Relaxed structures from a DFT study of an adlayer of CH3C on Rh(211)

They can include metastable forms and reference structures, such as a clean host or a free molecule. Learned potentials proposed many of the starting structures, and made any amorphous part.

A slab (C8H12Rh72), relaxed in rev-vdW-DF2 with the first 36 atoms held:
92
Lattice="10.4379 0 0 -2.0876 10.227 0 0 0 25" pbc="T T F"
Rh 9.394 0.852 6
Rh 7.307 2.557 6
Rh 5.219 4.261 6
Rh 3.131 5.966 6
Rh 1.044 7.67 6
Rh -1.044 9.375 6
Rh 3.479 0 6.778
Rh 1.392 1.704 6.778
Rh -0.696 3.409 6.778
Rh 7.654 5.114 6.778
Rh 5.567 6.818 6.778
Rh 3.479 8.523 6.778
Rh 5.915 0.852 7.556
Rh 3.827 2.557 7.556
Rh 1.74 4.261 7.556
Rh -0.348 5.966 7.556
Rh 8.002 7.67 7.556
Rh 5.915 9.375 7.556
Rh 0 0 8.334
Rh 8.35 1.704 8.334
Rh 6.263 3.409 8.334
Rh 4.175 5.114 8.334
Rh 2.088 6.818 8.334
Rh 0 8.523 8.334
Rh 2.436 0.852 9.112
Rh 0.348 2.557 9.112
Rh 8.698 4.261 9.112
Rh 6.611 5.966 9.112
Rh 4.523 7.67 9.112
Rh 2.436 9.375 9.112
Rh 6.959 0 9.89
Rh 4.871 1.704 9.89
Rh 2.783 3.409 9.89
Rh 0.696 5.114 9.89
Rh -1.392 6.818 9.89
Rh 6.959 8.523 9.89
Rh 9.379 0.833 10.65
Rh 7.286 2.546 10.653
Rh 5.213 4.254 10.653
Rh 3.116 5.947 10.65
Rh 1.024 7.659 10.653
Rh -1.05 9.368 10.653
Rh 1.376 1.682 11.419
Rh 9.71 3.372 11.399
Rh 7.642 5.103 11.404
Rh 5.551 6.795 11.419
Rh 3.447 8.486 11.399
Rh 1.379 10.216 11.404
Rh 5.899 0.841 12.177
Rh 3.839 2.56 12.179
Rh 1.731 4.237 12.151
Rh -0.363 5.955 12.176
Rh 8.014 7.674 12.179
Rh 5.906 9.35 12.151
Rh 6.245 3.411 13.036
Rh -0.017 8.525 13.036
Rh 10.427 0.025 13.114
Rh 8.366 1.696 13.087
Rh 4.164 5.138 13.114
Rh 2.103 6.81 13.087
Rh 0.341 2.601 13.697
Rh 8.681 4.226 13.684
Rh 4.516 7.715 13.697
Rh 2.418 9.339 13.684
Rh 2.411 0.789 13.783
Rh 6.586 5.903 13.783
Rh 0.693 5.108 14.442
Rh 4.869 10.221 14.442
Rh 4.903 1.643 14.492
Rh 2.759 3.414 14.508
Rh -1.36 6.756 14.492
Rh 6.934 8.527 14.509
C 9 0.407 14.655
C 2.737 5.522 14.654
C 3.146 1.674 15.396
C 7.322 6.787 15.396
H 10.036 1.895 15.871
H 3.793 6.997 15.87
C 9.428 0.97 15.995
C 3.164 6.085 15.994
H 10.043 0.243 16.553
H 8.553 1.245 16.61
H 3.758 5.35 16.564
H 2.289 6.384 16.599
C 2.905 1.307 16.826
C 7.081 6.419 16.826
H 3.101 0.234 16.988
H 7.292 5.349 16.991
H 1.861 1.516 17.112
H 6.033 6.613 17.109
H 3.566 1.883 17.496
H 7.731 7.006 17.497

A slab (C8H12Rh72), relaxed in rev-vdW-DF2 with the first 36 atoms held:
92
Lattice="10.4379 0 0 -2.0876 10.227 0 0 0 25" pbc="T T F"
Rh 9.394 0.852 6
Rh 7.307 2.557 6
Rh 5.219 4.261 6
Rh 3.131 5.966 6
Rh 1.044 7.67 6
Rh -1.044 9.375 6
Rh 3.479 0 6.778
Rh 1.392 1.704 6.778
Rh -0.696 3.409 6.778
Rh 7.654 5.114 6.778
Rh 5.567 6.818 6.778
Rh 3.479 8.523 6.778
Rh 5.915 0.852 7.556
Rh 3.827 2.557 7.556
Rh 1.74 4.261 7.556
Rh -0.348 5.966 7.556
Rh 8.002 7.67 7.556
Rh 5.915 9.375 7.556
Rh 0 0 8.334
Rh 8.35 1.704 8.334
Rh 6.263 3.409 8.334
Rh 4.175 5.114 8.334
Rh 2.088 6.818 8.334
Rh 0 8.523 8.334
Rh 2.436 0.852 9.112
Rh 0.348 2.557 9.112
Rh 8.698 4.261 9.112
Rh 6.611 5.966 9.112
Rh 4.523 7.67 9.112
Rh 2.436 9.375 9.112
Rh 6.959 0 9.89
Rh 4.871 1.704 9.89
Rh 2.783 3.409 9.89
Rh 0.696 5.114 9.89
Rh -1.392 6.818 9.89
Rh 6.959 8.523 9.89
Rh 7.303 2.552 10.646
Rh 5.216 4.258 10.648
Rh 3.126 5.95 10.648
Rh 9.386 0.841 10.65
Rh 1.031 7.654 10.66
Rh -1.052 9.37 10.663
Rh 1.384 1.684 11.406
Rh 9.722 3.383 11.413
Rh 7.636 5.093 11.408
Rh 5.554 6.807 11.406
Rh 3.45 8.496 11.4
Rh 1.378 10.213 11.393
Rh 5.897 0.844 12.148
Rh 3.822 2.55 12.178
Rh 1.746 4.259 12.175
Rh -0.362 5.95 12.175
Rh 8.008 7.679 12.188
Rh 5.901 9.357 12.171
Rh 10.395 0.013 13.024
Rh 4.187 5.098 13.036
Rh 2.102 6.778 12.998
Rh 8.337 1.722 13.118
Rh 6.288 3.405 13.101
Rh -0.024 8.481 13.092
Rh 8.716 4.277 13.679
Rh 4.467 7.646 13.695
Rh 2.412 0.826 13.775
Rh 0.331 2.505 13.781
Rh 6.552 5.933 13.783
Rh 2.451 9.343 13.79
Rh 4.89 1.708 14.447
Rh 4.845 10.205 14.438
Rh 2.829 3.355 14.49
Rh 0.673 5.133 14.494
Rh 9.022 6.755 14.511
Rh 6.878 8.541 14.489
C 6.927 2.075 14.662
C 0.708 9.36 14.723
C 1.073 3.417 15.389
C 7.259 6.836 15.409
H 8.036 3.495 15.891
C 7.372 2.611 16.009
C 0.466 9.067 16.166
H 0.75 8.024 16.397
H -0.604 9.2 16.407
H 7.938 1.847 16.569
H 6.506 2.927 16.616
C 0.812 3.037 16.814
C 6.917 6.515 16.829
H 1.062 9.742 16.803
H 0.994 1.96 16.969
H 5.828 6.57 16.989
H -0.233 3.255 17.092
H 7.254 5.499 17.095
H 1.472 3.601 17.494
H 7.405 7.227 17.517

A slab (C8H12Rh72), relaxed in rev-vdW-DF2 with the first 36 atoms held:
92
Lattice="10.4379 0 0 -2.0876 10.227 0 0 0 25" pbc="T T F"
Rh 9.394 0.852 6
Rh 7.307 2.557 6
Rh 5.219 4.261 6
Rh 3.131 5.966 6
Rh 1.044 7.67 6
Rh -1.044 9.375 6
Rh 3.479 0 6.778
Rh 1.392 1.704 6.778
Rh -0.696 3.409 6.778
Rh 7.654 5.114 6.778
Rh 5.567 6.818 6.778
Rh 3.479 8.523 6.778
Rh 5.915 0.852 7.556
Rh 3.827 2.557 7.556
Rh 1.74 4.261 7.556
Rh -0.348 5.966 7.556
Rh 8.002 7.67 7.556
Rh 5.915 9.375 7.556
Rh 0 0 8.334
Rh 8.35 1.704 8.334
Rh 6.263 3.409 8.334
Rh 4.175 5.114 8.334
Rh 2.088 6.818 8.334
Rh 0 8.523 8.334
Rh 2.436 0.852 9.112
Rh 0.348 2.557 9.112
Rh 8.698 4.261 9.112
Rh 6.611 5.966 9.112
Rh 4.523 7.67 9.112
Rh 2.436 9.375 9.112
Rh 6.959 0 9.89
Rh 4.871 1.704 9.89
Rh 2.783 3.409 9.89
Rh 0.696 5.114 9.89
Rh -1.392 6.818 9.89
Rh 6.959 8.523 9.89
Rh 1.04 7.669 10.643
Rh -1.046 9.368 10.641
Rh 9.389 0.85 10.652
Rh 7.303 2.545 10.656
Rh 5.208 4.244 10.658
Rh 3.127 5.966 10.655
Rh 1.36 1.679 11.4
Rh 9.729 3.4 11.392
Rh 7.626 5.079 11.405
Rh 5.551 6.799 11.399
Rh 3.466 8.498 11.408
Rh 1.371 10.201 11.418
Rh 7.987 7.656 12.142
Rh 5.927 0.849 12.181
Rh 3.821 2.544 12.172
Rh 1.735 4.274 12.183
Rh -0.348 5.961 12.169
Rh 5.91 9.363 12.18
Rh 6.26 3.379 12.99
Rh 2.039 6.837 13.031
Rh 8.334 1.659 13.099
Rh 4.147 5.068 13.092
Rh -0.009 8.544 13.13
Rh -2.057 10.19 13.069
Rh 2.427 0.894 13.698
Rh 0.36 2.553 13.795
Rh 8.679 4.264 13.789
Rh 6.628 5.934 13.794
Rh 4.491 7.626 13.779
Rh 2.405 9.321 13.784
Rh 2.733 3.352 14.442
Rh 0.689 5.124 14.43
Rh 9.019 6.796 14.433
Rh 6.979 8.519 14.444
Rh 4.832 1.71 14.493
Rh 4.883 10.131 14.506
C 9.053 2.564 14.728
C 4.883 5.936 14.726
C -1.423 8.898 14.666
C 5.218 0.001 15.404
H 1.558 0.216 15.926
C -0.99 9.435 16.015
C 8.798 2.279 16.17
C 4.633 5.628 16.164
H 9.026 1.222 16.399
H 7.737 2.464 16.412
H 4.939 4.59 16.391
H 3.558 5.733 16.397
H -0.249 8.765 16.484
H -1.852 9.533 16.7
H 9.424 2.923 16.811
H 5.206 6.313 16.812
C 2.862 9.865 16.831
H 3.04 8.789 16.999
H 1.818 10.091 17.104
H 5.61 0.207 17.508

A slab (C12H18Rh72), relaxed in rev-vdW-DF2 with the first 36 atoms held:
102
Lattice="10.4379 0 0 -2.0876 10.227 0 0 0 25" pbc="T T F"
Rh 9.394 0.852 6
Rh 7.307 2.557 6
Rh 5.219 4.261 6
Rh 3.131 5.966 6
Rh 1.044 7.67 6
Rh -1.044 9.375 6
Rh 3.479 0 6.778
Rh 1.392 1.704 6.778
Rh -0.696 3.409 6.778
Rh 7.654 5.114 6.778
Rh 5.567 6.818 6.778
Rh 3.479 8.523 6.778
Rh 5.915 0.852 7.556
Rh 3.827 2.557 7.556
Rh 1.74 4.261 7.556
Rh -0.348 5.966 7.556
Rh 8.002 7.67 7.556
Rh 5.915 9.375 7.556
Rh 0 0 8.334
Rh 8.35 1.704 8.334
Rh 6.263 3.409 8.334
Rh 4.175 5.114 8.334
Rh 2.088 6.818 8.334
Rh 0 8.523 8.334
Rh 2.436 0.852 9.112
Rh 0.348 2.557 9.112
Rh 8.698 4.261 9.112
Rh 6.611 5.966 9.112
Rh 4.523 7.67 9.112
Rh 2.436 9.375 9.112
Rh 6.959 0 9.89
Rh 4.871 1.704 9.89
Rh 2.783 3.409 9.89
Rh 0.696 5.114 9.89
Rh -1.392 6.818 9.89
Rh 6.959 8.523 9.89
Rh 7.292 2.539 10.647
Rh 1.029 7.652 10.647
Rh 9.391 0.837 10.662
Rh 5.204 4.256 10.662
Rh 3.129 5.951 10.662
Rh -1.058 9.369 10.662
Rh 1.388 1.7 11.422
Rh 9.726 3.385 11.412
Rh 7.634 5.093 11.412
Rh 5.563 6.813 11.422
Rh 3.463 8.498 11.412
Rh 1.371 10.207 11.412
Rh 5.892 0.825 12.149
Rh -0.371 5.938 12.149
Rh 3.816 2.563 12.179
Rh 1.748 4.252 12.179
Rh 7.991 7.677 12.179
Rh 5.923 9.366 12.179
Rh 8.338 1.72 13.077
Rh 6.28 3.4 13.076
Rh 4.155 5.089 13.059
Rh 2.075 6.834 13.076
Rh 0.018 8.514 13.076
Rh 8.33 10.203 13.06
Rh 8.708 4.273 13.679
Rh 2.445 9.387 13.679
Rh 2.392 0.776 13.793
Rh 0.281 2.499 13.793
Rh 6.567 5.889 13.793
Rh 4.457 7.612 13.793
Rh 6.943 0.021 14.487
Rh 4.895 1.693 14.488
Rh 0.68 5.135 14.487
Rh -1.368 6.807 14.488
C 6.942 2.112 14.642
Rh 2.729 3.343 14.568
C 0.679 7.225 14.642
Rh 6.904 8.456 14.568
C 3.175 1.58 15.434
C 0.912 3.427 15.433
C 7.349 6.693 15.434
C 5.087 8.54 15.433
H 8.089 3.511 15.846
H 1.82 8.63 15.845
C 7.387 2.658 15.981
C 1.124 7.772 15.981
H 7.919 1.891 16.571
H 6.529 3.033 16.566
H 1.663 7.006 16.566
H 0.265 8.138 16.569
C 3.007 1.121 16.849
C 0.49 3.169 16.846
C 7.181 6.234 16.848
C 4.665 8.282 16.846
H 1.999 0.706 17.021
H 0.263 2.102 17.008
H 6.173 5.821 17.022
H 4.442 7.214 17.01
H 3.74 0.334 17.087
H -0.418 3.745 17.086
H 7.913 5.444 17.084
H 3.756 8.856 17.085
H 3.162 1.954 17.555
H 1.279 3.467 17.556
H 7.34 7.066 17.555
H 5.454 8.584 17.556

A slab (C12H18Rh72), relaxed in rev-vdW-DF2 with the first 36 atoms held:
102
Lattice="10.4379 0 0 -2.0876 10.227 0 0 0 25" pbc="T T F"
Rh 9.394 0.852 6
Rh 7.307 2.557 6
Rh 5.219 4.261 6
Rh 3.131 5.966 6
Rh 1.044 7.67 6
Rh -1.044 9.375 6
Rh 3.479 0 6.778
Rh 1.392 1.704 6.778
Rh -0.696 3.409 6.778
Rh 7.654 5.114 6.778
Rh 5.567 6.818 6.778
Rh 3.479 8.523 6.778
Rh 5.915 0.852 7.556
Rh 3.827 2.557 7.556
Rh 1.74 4.261 7.556
Rh -0.348 5.966 7.556
Rh 8.002 7.67 7.556
Rh 5.915 9.375 7.556
Rh 0 0 8.334
Rh 8.35 1.704 8.334
Rh 6.263 3.409 8.334
Rh 4.175 5.114 8.334
Rh 2.088 6.818 8.334
Rh 0 8.523 8.334
Rh 2.436 0.852 9.112
Rh 0.348 2.557 9.112
Rh 8.698 4.261 9.112
Rh 6.611 5.966 9.112
Rh 4.523 7.67 9.112
Rh 2.436 9.375 9.112
Rh 6.959 0 9.89
Rh 4.871 1.704 9.89
Rh 2.783 3.409 9.89
Rh 0.696 5.114 9.89
Rh -1.392 6.818 9.89
Rh 6.959 8.523 9.89
Rh 7.295 2.54 10.649
Rh 1.029 7.651 10.643
Rh 9.389 0.847 10.662
Rh 5.21 4.263 10.653
Rh 3.133 5.962 10.65
Rh -1.061 9.37 10.664
Rh 1.386 1.701 11.409
Rh 9.739 3.372 11.439
Rh 7.634 5.083 11.42
Rh 5.561 6.812 11.42
Rh 3.462 8.499 11.417
Rh 1.361 10.199 11.395
Rh 5.899 0.829 12.144
Rh -0.372 5.931 12.141
Rh 3.811 2.559 12.169
Rh 1.756 4.262 12.175
Rh 7.99 7.673 12.179
Rh 5.92 9.368 12.183
Rh 4.161 5.117 13.041
Rh 8.328 1.725 13.097
Rh 6.282 3.395 13.095
Rh 2.078 6.843 13.08
Rh 0.024 8.489 13.055
Rh 8.298 10.168 13.101
Rh 8.72 4.265 13.691
Rh 2.419 9.423 13.697
Rh 2.439 0.807 13.775
Rh 6.565 5.88 13.787
Rh 4.448 7.622 13.798
Rh 0.343 2.507 13.92
Rh 4.855 1.704 14.437
Rh 6.915 0.022 14.494
Rh 2.842 3.393 14.514
Rh 0.693 5.148 14.496
Rh -1.369 6.799 14.485
C 0.68 7.231 14.643
Rh 6.872 8.424 14.576
C 6.905 2.115 14.66
C 0.721 0.711 14.75
C 7.347 6.666 15.434
C 5.062 8.543 15.447
C 1.132 3.521 15.49
H 8.175 3.397 15.883
H 1.515 8.805 15.903
C 7.352 2.656 16.002
C 1.127 7.764 15.991
C 0.542 0.271 16.167
H -1.514 9.395 16.22
H 1.928 7.139 16.418
H 6.521 3.161 16.523
H 10.002 0.603 16.559
H 7.735 1.846 16.65
H 0.287 7.797 16.709
H 1.339 0.668 16.817
C 7.186 6.208 16.849
C 4.648 8.305 16.865
C 0.965 3.405 16.975
H 6.175 5.802 17.026
H 7.914 5.414 17.082
H 4.476 7.233 17.058
H 3.712 8.843 17.087
H -0.039 3.028 17.235
H 1.716 2.731 17.419
H 1.091 4.396 17.443
H 7.349 7.04 17.555
H 5.422 8.66 17.566

A slab (C12H18Rh72), relaxed in rev-vdW-DF2 with the first 36 atoms held:
102
Lattice="10.4379 0 0 -2.0876 10.227 0 0 0 25" pbc="T T F"
Rh 9.394 0.852 6
Rh 7.307 2.557 6
Rh 5.219 4.261 6
Rh 3.131 5.966 6
Rh 1.044 7.67 6
Rh -1.044 9.375 6
Rh 3.479 0 6.778
Rh 1.392 1.704 6.778
Rh -0.696 3.409 6.778
Rh 7.654 5.114 6.778
Rh 5.567 6.818 6.778
Rh 3.479 8.523 6.778
Rh 5.915 0.852 7.556
Rh 3.827 2.557 7.556
Rh 1.74 4.261 7.556
Rh -0.348 5.966 7.556
Rh 8.002 7.67 7.556
Rh 5.915 9.375 7.556
Rh 0 0 8.334
Rh 8.35 1.704 8.334
Rh 6.263 3.409 8.334
Rh 4.175 5.114 8.334
Rh 2.088 6.818 8.334
Rh 0 8.523 8.334
Rh 2.436 0.852 9.112
Rh 0.348 2.557 9.112
Rh 8.698 4.261 9.112
Rh 6.611 5.966 9.112
Rh 4.523 7.67 9.112
Rh 2.436 9.375 9.112
Rh 6.959 0 9.89
Rh 4.871 1.704 9.89
Rh 2.783 3.409 9.89
Rh 0.696 5.114 9.89
Rh -1.392 6.818 9.89
Rh 6.959 8.523 9.89
Rh 5.204 4.243 10.647
Rh -1.058 9.357 10.647
Rh 9.38 0.847 10.662
Rh 7.304 2.542 10.662
Rh 3.117 5.96 10.662
Rh 1.041 7.655 10.662
Rh 1.371 1.684 11.412
Rh 9.738 3.404 11.422
Rh 7.638 5.089 11.412
Rh 5.546 6.798 11.412
Rh 3.475 8.518 11.422
Rh 1.376 10.203 11.412
Rh 3.805 2.529 12.149
Rh 7.98 7.643 12.149
Rh 5.923 0.843 12.179
Rh 1.729 4.268 12.179
Rh -0.339 5.956 12.179
Rh 5.904 9.381 12.179
Rh 8.33 1.68 13.059
Rh 6.25 3.425 13.076
Rh 4.193 5.105 13.077
Rh 2.068 6.793 13.059
Rh -0.012 8.538 13.077
Rh -2.069 10.218 13.076
Rh 2.446 0.865 13.679
Rh 6.621 5.978 13.679
Rh 0.305 2.48 13.793
Rh 8.632 4.203 13.793
Rh 4.48 7.594 13.793
Rh 2.369 9.317 13.793
Rh 4.856 1.726 14.487
Rh 2.807 3.398 14.487
Rh 9.031 6.838 14.487
Rh 6.983 8.511 14.487
C 4.854 3.815 14.642
Rh 0.641 5.046 14.568
C -1.407 8.928 14.642
Rh 4.817 10.16 14.568
C 5.088 0.017 15.434
C 1.087 3.283 15.434
C 9.262 5.13 15.434
C 5.263 8.397 15.434
H 1.809 0.114 15.846
H 6.013 5.204 15.846
C 5.298 4.362 15.982
C -0.961 9.472 15.982
H 5.814 3.589 16.578
H 4.442 4.751 16.559
H -0.408 8.71 16.559
H -1.821 9.822 16.578
C 0.919 2.82 16.847
C 8.843 4.872 16.847
C 5.096 7.935 16.848
C 2.581 9.988 16.848
H -0.085 2.395 17.014
H 8.628 3.804 17.014
H 4.091 7.512 17.017
H 2.373 8.919 17.018
H 3.75 0.322 17.083
H 1.658 2.038 17.085
H 7.929 5.44 17.086
H 5.833 7.15 17.084
H 5.452 0.079 17.556
H 1.065 3.652 17.556
H -0.808 5.183 17.556
H 5.247 8.766 17.556

A slab (C12H18Rh72), relaxed in rev-vdW-DF2 with the first 36 atoms held:
102
Lattice="10.4379 0 0 -2.0876 10.227 0 0 0 25" pbc="T T F"
Rh 9.394 0.852 6
Rh 7.307 2.557 6
Rh 5.219 4.261 6
Rh 3.131 5.966 6
Rh 1.044 7.67 6
Rh -1.044 9.375 6
Rh 3.479 0 6.778
Rh 1.392 1.704 6.778
Rh -0.696 3.409 6.778
Rh 7.654 5.114 6.778
Rh 5.567 6.818 6.778
Rh 3.479 8.523 6.778
Rh 5.915 0.852 7.556
Rh 3.827 2.557 7.556
Rh 1.74 4.261 7.556
Rh -0.348 5.966 7.556
Rh 8.002 7.67 7.556
Rh 5.915 9.375 7.556
Rh 0 0 8.334
Rh 8.35 1.704 8.334
Rh 6.263 3.409 8.334
Rh 4.175 5.114 8.334
Rh 2.088 6.818 8.334
Rh 0 8.523 8.334
Rh 2.436 0.852 9.112
Rh 0.348 2.557 9.112
Rh 8.698 4.261 9.112
Rh 6.611 5.966 9.112
Rh 4.523 7.67 9.112
Rh 2.436 9.375 9.112
Rh 6.959 0 9.89
Rh 4.871 1.704 9.89
Rh 2.783 3.409 9.89
Rh 0.696 5.114 9.89
Rh -1.392 6.818 9.89
Rh 6.959 8.523 9.89
Rh 5.208 4.243 10.644
Rh -1.054 9.356 10.644
Rh 9.383 0.854 10.653
Rh 7.305 2.563 10.651
Rh 3.121 5.967 10.653
Rh 1.042 7.676 10.651
Rh 1.359 1.669 11.405
Rh 9.735 3.406 11.406
Rh 7.65 5.078 11.447
Rh 5.534 6.782 11.405
Rh 3.472 8.52 11.406
Rh 1.387 10.192 11.447
Rh 3.809 2.531 12.139
Rh 7.985 7.645 12.139
Rh 5.928 0.855 12.18
Rh 1.723 4.262 12.172
Rh -0.335 5.969 12.18
Rh 5.898 9.375 12.172
Rh 8.308 1.675 13.07
Rh 6.243 3.443 13.099
Rh 4.197 5.078 13.064
Rh 2.045 6.788 13.07
Rh -0.019 8.557 13.099
Rh -2.065 10.192 13.064
Rh 2.426 0.89 13.709
Rh 6.601 6.003 13.709
Rh 0.345 2.509 13.774
Rh 4.52 7.623 13.774
Rh 8.678 4.222 13.924
Rh 2.415 9.336 13.924
Rh 2.771 3.401 14.436
Rh 6.946 8.515 14.436
Rh 4.838 1.745 14.502
Rh 0.706 5.061 14.527
Rh 9.014 6.859 14.502
Rh 4.882 10.175 14.527
C 9.063 2.422 14.742
C 4.821 3.829 14.659
C 2.8 7.536 14.742
C -1.441 8.943 14.659
C 5.265 0.12 15.508
C -0.997 5.233 15.508
H 1.507 0.297 15.903
H 5.686 5.409 15.902
C 5.271 4.38 16
C -0.991 9.493 15.999
C 8.862 1.952 16.146
C 2.598 7.066 16.146
H 8.794 0.845 16.161
H 2.528 5.958 16.16
H 6.057 3.746 16.445
H -0.202 8.862 16.443
H 7.926 2.354 16.571
H 1.663 7.469 16.571
H 4.427 4.437 16.71
H -1.834 9.547 16.712
H 9.703 2.247 16.796
H 3.439 7.359 16.796
C 5.088 0.004 16.99
C 9.263 5.118 16.989
H 8.217 4.877 17.245
H 1.954 9.994 17.245
H -0.525 4.34 17.422
H 3.648 9.451 17.422
H 5.345 0.96 17.477
H -0.922 6.075 17.476

A slab (C16H24Rh72), relaxed in rev-vdW-DF2 with the first 36 atoms held:
112
Lattice="10.4379 0 0 -2.0876 10.227 0 0 0 25" pbc="T T F"
Rh 9.394 0.852 6
Rh 7.307 2.557 6
Rh 5.219 4.261 6
Rh 3.131 5.966 6
Rh 1.044 7.67 6
Rh -1.044 9.375 6
Rh 3.479 0 6.778
Rh 1.392 1.704 6.778
Rh -0.696 3.409 6.778
Rh 7.654 5.114 6.778
Rh 5.567 6.818 6.778
Rh 3.479 8.523 6.778
Rh 5.915 0.852 7.556
Rh 3.827 2.557 7.556
Rh 1.74 4.261 7.556
Rh -0.348 5.966 7.556
Rh 8.002 7.67 7.556
Rh 5.915 9.375 7.556
Rh 0 0 8.334
Rh 8.35 1.704 8.334
Rh 6.263 3.409 8.334
Rh 4.175 5.114 8.334
Rh 2.088 6.818 8.334
Rh 0 8.523 8.334
Rh 2.436 0.852 9.112
Rh 0.348 2.557 9.112
Rh 8.698 4.261 9.112
Rh 6.611 5.966 9.112
Rh 4.523 7.67 9.112
Rh 2.436 9.375 9.112
Rh 6.959 0 9.89
Rh 4.871 1.704 9.89
Rh 2.783 3.409 9.89
Rh 0.696 5.114 9.89
Rh -1.392 6.818 9.89
Rh 6.959 8.523 9.89
Rh 5.208 4.249 10.64
Rh -1.054 9.363 10.64
Rh 9.389 0.856 10.658
Rh 7.309 2.554 10.656
Rh 3.126 5.969 10.658
Rh 1.046 7.668 10.656
Rh 1.362 1.691 11.435
Rh 9.739 3.405 11.426
Rh 7.648 5.081 11.434
Rh 5.537 6.805 11.435
Rh 3.476 8.519 11.426
Rh 1.385 10.195 11.434
Rh 3.802 2.523 12.127
Rh 7.977 7.637 12.127
Rh 5.923 0.844 12.176
Rh 1.73 4.267 12.176
Rh -0.34 5.958 12.176
Rh 5.906 9.38 12.176
Rh 8.3 1.65 13.083
Rh 6.245 3.438 13.063
Rh 4.207 5.097 13.063
Rh 2.038 6.764 13.083
Rh -0.018 8.552 13.063
Rh -2.056 10.21 13.063
Rh 2.448 0.863 13.694
Rh 6.623 5.976 13.694
Rh 0.305 2.479 13.936
Rh 8.638 4.209 13.935
Rh 4.48 7.593 13.936
Rh 2.376 9.322 13.934
Rh 4.864 1.74 14.478
Rh 2.823 3.393 14.474
Rh -1.399 6.854 14.478
Rh 6.998 8.507 14.473
C 4.855 3.824 14.64
Rh 0.645 5.042 14.607
C -1.408 8.937 14.64
Rh 4.82 10.155 14.607
C 8.922 2.405 14.789
C 2.66 7.518 14.789
C 5.134 0.132 15.539
C 1.193 3.339 15.536
C 9.309 5.246 15.538
C 5.368 8.453 15.536
H 6.119 5.111 15.866
H -0.141 10.218 15.868
C 5.282 4.386 15.983
C -0.982 9.499 15.983
H 8.487 0.856 16.203
C 8.551 1.966 16.167
H 2.222 5.971 16.203
C 2.288 7.08 16.167
H 7.564 2.366 16.452
H 4.45 4.92 16.475
H 1.302 7.482 16.453
H -1.812 10.039 16.472
H 5.635 3.588 16.662
H -0.636 8.7 16.665
H 9.291 2.27 16.922
H 3.028 7.382 16.922
C 4.792 0.127 16.996
C 1.276 3.035 17
C 8.968 5.242 16.996
C 5.452 8.147 17
H 3.796 0.571 17.16
H 1.303 1.947 17.18
H 7.975 5.694 17.161
H 5.473 7.059 17.179
H 2.206 3.463 17.417
H 8.938 4.228 17.424
H 6.385 8.571 17.415
H 2.684 9.341 17.425
H 5.527 0.722 17.568
H 0.442 3.465 17.577
H -0.731 5.829 17.569
H 4.62 8.581 17.578

A slab (C16H24Rh72), relaxed in rev-vdW-DF2 with the first 36 atoms held:
112
Lattice="10.4379 0 0 -2.0876 10.227 0 0 0 25" pbc="T T F"
Rh 9.394 0.852 6
Rh 7.307 2.557 6
Rh 5.219 4.261 6
Rh 3.131 5.966 6
Rh 1.044 7.67 6
Rh -1.044 9.375 6
Rh 3.479 0 6.778
Rh 1.392 1.704 6.778
Rh -0.696 3.409 6.778
Rh 7.654 5.114 6.778
Rh 5.567 6.818 6.778
Rh 3.479 8.523 6.778
Rh 5.915 0.852 7.556
Rh 3.827 2.557 7.556
Rh 1.74 4.261 7.556
Rh -0.348 5.966 7.556
Rh 8.002 7.67 7.556
Rh 5.915 9.375 7.556
Rh 0 0 8.334
Rh 8.35 1.704 8.334
Rh 6.263 3.409 8.334
Rh 4.175 5.114 8.334
Rh 2.088 6.818 8.334
Rh 0 8.523 8.334
Rh 2.436 0.852 9.112
Rh 0.348 2.557 9.112
Rh 8.698 4.261 9.112
Rh 6.611 5.966 9.112
Rh 4.523 7.67 9.112
Rh 2.436 9.375 9.112
Rh 6.959 0 9.89
Rh 4.871 1.704 9.89
Rh 2.783 3.409 9.89
Rh 0.696 5.114 9.89
Rh -1.392 6.818 9.89
Rh 6.959 8.523 9.89
Rh 5.208 4.249 10.64
Rh -1.054 9.363 10.64
Rh 9.389 0.856 10.658
Rh 7.309 2.554 10.656
Rh 3.127 5.969 10.658
Rh 1.046 7.668 10.656
Rh 1.362 1.691 11.435
Rh 9.739 3.406 11.426
Rh 7.648 5.081 11.434
Rh 5.537 6.805 11.435
Rh 3.476 8.519 11.426
Rh 1.385 10.195 11.434
Rh 3.802 2.523 12.127
Rh 7.977 7.637 12.127
Rh 5.923 0.844 12.176
Rh 1.73 4.267 12.176
Rh -0.34 5.958 12.176
Rh 5.906 9.38 12.176
Rh 8.3 1.651 13.083
Rh 6.245 3.438 13.063
Rh 4.207 5.097 13.063
Rh 2.038 6.764 13.083
Rh -0.018 8.552 13.063
Rh -2.056 10.21 13.063
Rh 2.448 0.863 13.694
Rh 6.623 5.976 13.694
Rh 0.305 2.479 13.936
Rh 8.639 4.21 13.934
Rh 4.48 7.593 13.936
Rh 2.376 9.323 13.934
Rh 4.864 1.74 14.478
Rh 2.822 3.393 14.473
Rh -1.399 6.854 14.478
Rh 6.997 8.507 14.473
C 4.854 3.824 14.64
Rh 0.645 5.042 14.607
C -1.409 8.938 14.64
Rh 4.821 10.155 14.607
C 8.921 2.405 14.789
C 2.659 7.519 14.789
C 5.135 0.133 15.538
C 1.193 3.339 15.536
C 9.311 5.247 15.538
C 5.368 8.452 15.536
H 6.128 5.096 15.872
H -0.133 10.207 15.872
C 5.28 4.384 15.985
C -0.984 9.498 15.984
H 8.47 0.859 16.201
C 8.547 1.968 16.166
H 2.21 5.973 16.202
C 2.284 7.082 16.166
H 7.565 2.379 16.454
H 4.453 4.931 16.469
H 1.301 7.492 16.453
H -1.81 10.049 16.467
H 5.615 3.583 16.668
H -0.652 8.697 16.67
H 9.291 2.262 16.922
H 3.028 7.378 16.922
C 4.796 0.13 16.996
C 1.276 3.035 17
C 8.971 5.243 16.997
C 5.45 8.147 17
H 3.806 0.588 17.163
H 1.312 1.948 17.18
H 7.983 5.704 17.164
H 5.479 7.059 17.179
H 2.201 3.472 17.419
H 8.934 4.229 17.423
H 6.379 8.577 17.418
H 2.673 9.342 17.423
H 5.54 0.711 17.569
H 0.436 3.457 17.576
H -0.721 5.823 17.569
H 4.614 8.575 17.576
